Relaxed surfaces of InNbO4 (P2/c)

Miller indices refer to the conventional cell with roughly a = 4.8 Å, b = 5.8 Å, c = 5.1 Å, beta = 91.1°. A slab's termination, or an adsorbate's site, needn't be the most stable one. Unless it was free, the lattice is the bulk crystal's, which may come from another functional.

A (11-1) slab (6 In, 6 Nb and 24 O atoms), relaxed in r2SCAN+rVV10:
36
Lattice="7.0039 0 0 -3.2946 6.7831 0 0 0 23.1303" pbc="T T F"
O 4.855 3.392 7.462
O 0.533 3.297 7.594
O 2.943 1.288 7.687
O 5.877 0.81 8.273
In 0.959 1.333 8.3
O -2.125 5.921 8.297
Nb -0.681 4.421 8.416
Nb 4.346 1.992 8.58
In 2.889 5.478 8.818
O 0.758 5.554 9.119
O 3.001 3.483 9.468
O -1.155 3.363 9.841
O 1.151 1.524 10.412
O 3.946 1.435 10.5
O 3.017 6.197 10.843
In 0.883 6.262 11.196
Nb 2.591 2.831 11.289
O -1.186 5.759 11.504
O 1.186 4.075 11.626
Nb 0.704 0.22 11.841
In -0.883 3.571 11.934
O 3.986 3.637 12.287
O -0.651 1.616 12.63
O 2.143 1.527 12.719
O 1.155 6.47 13.289
O -3.001 6.351 13.663
O -0.758 4.28 14.011
In 4.114 4.356 14.313
Nb 5.953 1.058 14.551
Nb 0.681 5.413 14.715
In 2.336 1.717 14.831
O 2.125 3.913 14.833
O 4.421 2.241 14.858
O 0.352 1.763 15.443
O -0.533 6.537 15.537
O 2.149 6.442 15.668

A (11-1) slab with CO added as an adsorbate (1 C, 6 In, 6 Nb and 25 O atoms), relaxed in r2SCAN+rVV10 with the first 18 atoms held:
38
Lattice="7.0039 0 0 -3.2946 6.7831 0 0 0 23.1303" pbc="T T F"
O 4.855 3.392 6.212
O 0.533 3.297 6.344
O 2.943 1.288 6.437
O 5.877 0.81 7.023
In 0.959 1.333 7.05
O -2.125 5.921 7.047
Nb -0.681 4.421 7.166
Nb 4.346 1.992 7.33
In 2.889 5.478 7.568
O 0.758 5.554 7.869
O 3.001 3.483 8.218
O -1.155 3.363 8.591
O 1.151 1.524 9.162
O 3.946 1.435 9.25
O 3.017 6.197 9.593
In 0.883 6.262 9.946
Nb 2.591 2.831 10.039
O -1.186 5.759 10.254
O 1.18 4.07 10.375
Nb 0.703 0.215 10.591
In -0.9 3.573 10.683
O 3.972 3.633 11.066
O -0.655 1.619 11.383
O 2.144 1.516 11.466
O 1.162 6.468 12.037
O -3.007 6.347 12.398
O -0.74 4.265 12.753
In 4.126 4.361 13.125
Nb 5.953 1.048 13.29
Nb 0.698 5.376 13.44
In 2.342 1.687 13.566
O 4.42 2.218 13.62
O 2.094 3.889 13.576
O 0.362 1.717 14.205
O -0.517 6.501 14.308
O 2.16 6.423 14.414
C 4.433 5.247 15.368
O -2.548 5.606 16.432

A (11-1) slab with CO added as an adsorbate (1 C, 6 In, 6 Nb and 25 O atoms), relaxed in r2SCAN+rVV10 with the first 18 atoms held:
38
Lattice="7.0039 0 0 -3.2946 6.7831 0 0 0 23.1303" pbc="T T F"
O 4.855 3.392 6.212
O 0.533 3.297 6.344
O 2.943 1.288 6.437
O 5.877 0.81 7.023
In 0.959 1.333 7.05
O -2.125 5.921 7.047
Nb -0.681 4.421 7.166
Nb 4.346 1.992 7.33
In 2.889 5.478 7.568
O 0.758 5.554 7.869
O 3.001 3.483 8.218
O -1.155 3.363 8.591
O 1.151 1.524 9.162
O 3.946 1.435 9.25
O 3.017 6.197 9.593
In 0.883 6.262 9.946
Nb 2.591 2.831 10.039
O -1.186 5.759 10.254
O 1.186 4.072 10.369
Nb 0.703 0.219 10.588
In -0.879 3.571 10.681
O 3.992 3.639 11.027
O -0.653 1.617 11.38
O 2.144 1.525 11.459
O 1.162 6.447 12.059
O -3 6.359 12.413
O -0.765 4.295 12.757
In 4.111 4.363 13.042
Nb 5.929 1.043 13.292
Nb 0.644 5.415 13.515
In 2.315 1.744 13.555
O 4.423 2.243 13.602
O 2.14 3.912 13.556
O 0.324 1.776 14.185
O -0.571 6.591 14.27
O 2.134 6.44 14.443
C 0.326 4.22 15.726
O 0.297 3.753 16.747

A (11-1) slab with CO added as an adsorbate (1 C, 6 In, 6 Nb and 25 O atoms), relaxed in r2SCAN+rVV10 with the first 18 atoms held:
38
Lattice="7.0039 0 0 -3.2946 6.7831 0 0 0 23.1303" pbc="T T F"
O 4.855 3.392 6.212
O 0.533 3.297 6.344
O 2.943 1.288 6.437
O 5.877 0.81 7.023
In 0.959 1.333 7.05
O -2.125 5.921 7.047
Nb -0.681 4.421 7.166
Nb 4.346 1.992 7.33
In 2.889 5.478 7.568
O 0.758 5.554 7.869
O 3.001 3.483 8.218
O -1.155 3.363 8.591
O 1.151 1.524 9.162
O 3.946 1.435 9.25
O 3.017 6.197 9.593
In 0.883 6.262 9.946
Nb 2.591 2.831 10.039
O -1.186 5.759 10.254
O 1.171 4.06 10.373
Nb 0.697 0.206 10.596
In -0.939 3.568 10.67
O 3.947 3.619 11.121
O -0.688 1.617 11.375
O 2.135 1.494 11.469
O 1.155 6.442 12.036
O -3.065 6.336 12.369
O -0.626 4.212 12.721
Nb 5.948 1.023 13.268
In 4.258 4.389 13.311
Nb 0.822 5.254 13.388
In 2.359 1.674 13.542
O 2.153 3.876 13.535
O 4.406 2.175 13.615
O 0.382 1.699 14.149
O -0.659 6.356 14.338
O 2.05 6.429 14.414
C -1.835 5.674 14.939
O -2.152 5.988 16.03

A (11-1) slab (6 In, 6 Nb and 24 O atoms), relaxed in HSE06+D4 with the first 18 atoms held:
36
Lattice="7.0039 0 0 -3.2946 6.7831 0 0 0 23.1303" pbc="T T F"
O 4.855 3.392 6.212
O 0.533 3.297 6.344
O 2.943 1.288 6.437
O 5.877 0.81 7.023
In 0.959 1.333 7.05
O -2.125 5.921 7.047
Nb -0.681 4.421 7.166
Nb 4.346 1.992 7.33
In 2.889 5.478 7.568
O 0.758 5.554 7.869
O 3.001 3.483 8.218
O -1.155 3.363 8.591
O 1.151 1.524 9.162
O 3.946 1.435 9.25
O 3.017 6.197 9.593
In 0.883 6.262 9.946
Nb 2.591 2.831 10.039
O -1.186 5.759 10.254
O 1.194 4.059 10.367
Nb 0.709 0.214 10.568
In -0.874 3.561 10.674
O 3.989 3.624 11.015
O 2.143 1.528 11.447
O -0.634 1.612 11.365
O 1.169 6.452 12.022
O -3.004 6.346 12.374
O -0.747 4.299 12.742
In 4.125 4.355 13.026
Nb 5.967 1.05 13.268
Nb 0.693 5.417 13.442
In 2.353 1.73 13.549
O 4.442 2.233 13.562
O 2.145 3.92 13.563
O 0.364 1.746 14.141
O -0.498 6.547 14.247
O 2.161 6.445 14.379

A (11-1) slab with CO added as an adsorbate (1 C, 6 In, 6 Nb and 25 O atoms), relaxed in HSE06+D4 with the first 18 atoms held:
38
Lattice="7.0039 0 0 -3.2946 6.7831 0 0 0 23.1303" pbc="T T F"
O 4.855 3.392 6.212
O 0.533 3.297 6.344
O 2.943 1.288 6.437
O 5.877 0.81 7.023
In 0.959 1.333 7.05
O -2.125 5.921 7.047
Nb -0.681 4.421 7.166
Nb 4.346 1.992 7.33
In 2.889 5.478 7.568
O 0.758 5.554 7.869
O 3.001 3.483 8.218
O -1.155 3.363 8.591
O 1.151 1.524 9.162
O 3.946 1.435 9.25
O 3.017 6.197 9.593
In 0.883 6.262 9.946
Nb 2.591 2.831 10.039
O -1.186 5.759 10.254
O 1.19 4.056 10.365
Nb 0.708 0.21 10.568
In -0.889 3.563 10.673
O 3.976 3.618 11.042
O 2.142 1.517 11.445
O -0.638 1.614 11.368
O 1.173 6.456 12.019
O -3.01 6.342 12.362
O -0.729 4.283 12.73
In 4.134 4.36 13.082
Nb 5.966 1.041 13.258
Nb 0.707 5.383 13.417
In 2.357 1.696 13.535
O 4.439 2.213 13.576
O 2.11 3.897 13.555
O 0.372 1.703 14.154
O -0.487 6.51 14.267
O 2.17 6.428 14.373
C 4.432 5.194 15.377
O -2.542 5.528 16.442
